Na2SiSeO6 (R3)

Na2SiSeO6 was built from Na2SiTeO6 (R3; itself a constructed crystal) by replacing Te by Se.

How was it computed?
Structure relaxed by r2SCAN in our DFT code. Also run on that structure: the hybrid HSE06 (our DFT code). Relaxed separately: PBEsol (our DFT code).

Computing times, on virtual CPUs of a shared AMD EPYC server
Method | k-points | One run
r2SCAN (our DFT code) | 6×6×6 | 35 s on 1 CPU
PBEsol (our DFT code) | 6×6×6 | 24 s on 1 CPU
r2SCAN+D3(BJ) (our DFT code) | 6×6×6 | 28 s on 1 CPU
M11-L (VASP) | 6×6×6 | not given
ωB97X (VASP) | 4×4×4 | not given
HSE06 (our DFT code) | 4×4×4 | 62 s on 1 CPU
RPA@r2SCAN (VASP) | n/a | not given
HSE06+BSE (VASP) | 7×7×7 | not given
One run is the wall time to compute the 10-atom cell from scratch, at fixed geometry with those k-points, plus any analysis of its bands, orbitals and charges, which differs between methods. The time of a method with +BSE in its name includes its semilocal bands and screening, but not the run whose gap it borrows. The RPA's time for a cell covers about twenty starts of its program, on the primitive cell and several k-meshes, which count as one run.

Where are the atoms?
data_Na2SiSeO6
_symmetry_space_group_name_H-M 'R3'
_symmetry_Int_Tables_number 146
_cell_length_a 4.796
_cell_length_b 4.796
_cell_length_c 15.824
_cell_angle_alpha 90
_cell_angle_beta 90
_cell_angle_gamma 120
loop_
_atom_site_label
_atom_site_fract_x
_atom_site_fract_y
_atom_site_fract_z
O1 0.6142 0.0018 0.204
O2 0.0062 0.3891 0.0756
Na1 0 0 0.9957
Na2 0 0 0.2833
Si1 0 0 0.4762
Se1 0 0 0.8038

What does the calculation predict?
Band gap (eV): r2SCAN gives 3.63, HSE06 gives 4.91, PBEsol gives 2.86
Formation energy (eV/atom): r2SCAN gives −1.763, PBEsol gives −1.714
Volume per atom (Å³): r2SCAN gives 10.51, PBEsol gives 10.65
Mean static permittivity: r2SCAN gives 7.5, PBEsol gives 8.1
Bulk modulus (GPa): PBEsol gives 102
Harmonic-mean electron mass (m_e): r2SCAN gives 0.667, PBEsol gives 0.627

In r2SCAN the gap is indirect; the valence edge is mainly O p; the conduction edge is mainly O p and Se s. ωB97X typically makes a semiconductor's gap 4.2 eV too wide. The hybrid ωB97X in the program VASP disagrees on the band gap, giving 10.06 eV. Excitons were added by the Bethe-Salpeter equation (HSE06+BSE, in VASP), on r2SCAN bands moved rigidly to the gap of HSE06. In tests, such excitons' binding energies lay 10 to 90% above those of published calculations. The ions are held still. In a polar crystal their screening weakens the real binding, at times severalfold if it is well under 1 eV. The equation's k-mesh and limited bands can put its refractive index 5% off, or 10% near the absorption edge. HSE06's gap is often 1 to 3 eV too narrow in a wide-gap crystal, and about 1 eV in a thin film, which puts the excitons too low by as much, and an index up to 15% too high. In HSE06+BSE, the lowest direct exciton's binding energy is 1.80 eV, the lowest bright exciton's energy is 4.02 eV and the mean refractive index at 589 nm is 1.83. The binding energy counts from the smallest direct gap, and that exciton is dark or weak.

What is known of its stability?
At 0 K, r2SCAN finds no imaginary vibration at the zone centre. The RPA's numerical error is about 5 meV per atom in a crystal with a clear gap and 15 in one without, or at times three times that, so it doesn't resolve smaller differences. In RPA@r2SCAN (VASP), at the r2SCAN geometry, this crystal's formation energy from the elements is −1.832 eV/atom.